Relaxed surfaces of Ti3MoGa2 (Cmmm)

Miller indices refer to the conventional cell with roughly a = 4.3 Å, b = 13.0 Å, c = 3.4 Å. A slab's termination, or an adsorbate's site, needn't be the most stable one. Unless it was free, the lattice is the bulk crystal's, which may come from another functional.

A (010) slab (4 Ga, 2 Mo and 6 Ti atoms), relaxed in r2SCAN:
12
Lattice="3.3691 0 0 0 4.2912 0 0 0 25.5007" pbc="T T F"
Ti 0 0 7.373
Ga 1.685 2.146 7.444
Mo 1.685 0 9.492
Ti 0 2.146 9.541
Ga 1.685 2.146 11.572
Ti 0 0 11.686
Ti 0 2.146 13.815
Ga 1.685 0 13.928
Ti 0 0 15.96
Mo 1.685 2.146 16.009
Ga 1.685 0 18.057
Ti 0 2.146 18.128
